Relaxed surfaces of SbFPb2 (R-3m)

Miller indices refer to the conventional cell with roughly a = 4.4 Å, c = 18.2 Å. A slab's termination, or an adsorbate's site, needn't be the most stable one. Unless it was free, the lattice is the bulk crystal's, which may come from another functional.

A (10-14) slab (5 F, 10 Pb and 5 Sb atoms), relaxed in r2SCAN+rVV10 with the first 4 atoms held:
20
Lattice="4.3945 0 0 0 7.9162 0 0 0 26.412" pbc="T T F"
Pb 0 7.64 13.052
F 2.197 1.519 13.206
Sb 2.197 5.477 13.206
Pb 0 3.313 13.36
Sb 2.197 0.741 7.117
Pb 0 6.629 7.064
Pb 0 3.057 7.329
F 2.197 4.451 7.671
F 0 6.377 9.362
Pb 2.197 5.047 10.066
Pb 2.197 0.699 10.186
Sb 0 2.775 10.351
Sb 0 0.263 16.061
Pb 2.197 2.339 16.226
Pb 2.197 5.906 16.346
F 0 4.576 17.05
F 2.197 6.503 18.741
Pb 0 7.896 19.083
Sb 2.197 2.296 19.295
Pb 0 4.324 19.348

A (0001) slab (6 F, 12 Pb and 6 Sb atoms), relaxed in r2SCAN+rVV10 with the first 14 atoms held:
24
Lattice="4.3945 0 0 0 7.6115 0 0 0 32.6479" pbc="T T F"
Pb 0 0 12.007
Pb 2.197 3.806 12.007
F 0 2.537 13.286
F 2.197 6.343 13.286
Pb 2.197 1.269 14.565
Pb 0 5.074 14.565
Sb 0 0 16.324
Sb 2.197 3.806 16.324
Pb 0 2.537 18.083
Pb 2.197 6.343 18.083
F 2.197 1.269 19.362
F 0 5.074 19.362
Pb 0 0 20.641
Pb 2.197 3.806 20.641
F 0 0.065 7.646
Pb 0 2.271 8.397
Pb 2.197 6.44 8.488
Sb 2.197 1.315 10.213
Sb 0 5.087 10.284
Sb 0 2.524 22.364
Sb 2.197 6.296 22.435
Pb 2.197 1.171 24.16
Pb 0 5.34 24.251
F 0 7.546 25.001

A (10-17) slab (14 F, 28 Pb and 14 Sb atoms), relaxed in r2SCAN+rVV10 with the first 26 atoms held:
56
Lattice="8.789 0 0 -2.1973 10.7598 0 0 0 29.4635" pbc="T T F"
F 2.197 0.669 11.508
F 6.592 0.669 11.508
Pb 2.197 9.659 11.847
Pb 6.592 9.659 11.847
Sb 0 7.619 12.583
Sb 4.395 7.619 12.583
Pb 2.197 5.579 13.318
Pb 6.592 5.579 13.318
F 0 3.809 13.657
F 4.395 3.809 13.657
Pb 2.197 2.04 13.996
Pb 6.592 2.04 13.996
Sb 0 0 14.732
Sb 4.395 0 14.732
Pb 0 8.72 15.467
Pb 4.395 8.72 15.467
F 2.197 6.95 15.806
F 6.592 6.95 15.806
Pb 0 5.181 16.145
Pb 4.395 5.181 16.145
Sb 2.197 3.141 16.881
Sb 6.592 3.141 16.881
Pb 0 1.101 17.616
Pb 4.395 1.101 17.616
F 0 10.091 17.955
F 4.395 10.091 17.955
F -0.012 5.006 7.48
Pb 1.922 3.627 7.663
Pb 6.849 3.591 7.673
Sb 0.014 1.28 8.031
Sb 4.384 1.446 8.108
Pb 0.087 10.504 9.289
Pb 4.309 10.539 9.277
Pb -0.022 6.877 9.577
Pb 4.399 6.99 9.639
F 2.207 8.192 9.566
F 6.592 8.158 9.605
Sb 2.218 4.67 10.417
Sb 6.575 4.662 10.42
Pb 4.385 2.645 11.035
Pb 0.011 2.665 11.021
Pb 2.187 8.095 18.442
Pb 6.602 8.115 18.428
Sb -0.021 6.09 19.046
Sb 4.412 6.098 19.044
Pb 6.587 3.77 19.825
F -0.01 2.567 19.897
F 4.394 2.602 19.858
Pb 2.22 3.883 19.887
Pb 6.677 0.221 20.187
Pb 2.11 0.256 20.174
Sb 6.602 9.314 21.356
Sb 2.183 9.479 21.433
Pb 0.275 7.133 21.801
Pb 4.138 7.169 21.791
F 2.209 5.754 21.983

A (01-12) slab (4 F, 8 Pb and 4 Sb atoms), relaxed in r2SCAN+rVV10 with the first 6 atoms held:
16
Lattice="4.3945 0 0 0 6.5844 0 0 0 28.6525" pbc="T T F"
F 2.197 0.359 12.57
Sb 0 3.651 12.57
Pb 0 1.051 14.234
Pb 2.197 4.786 14.419
Sb 2.197 2.185 16.082
F 0 5.477 16.082
Pb 0 3.857 7.58
Sb 2.197 5.412 8.91
F 0 2.232 9.136
Pb 2.197 2.698 10.56
Pb 0 6.247 11.036
Pb 2.197 6.174 17.617
Pb 0 3.139 18.093
F 2.197 3.604 19.516
Sb 0 0.424 19.742
Pb 2.197 1.98 21.072
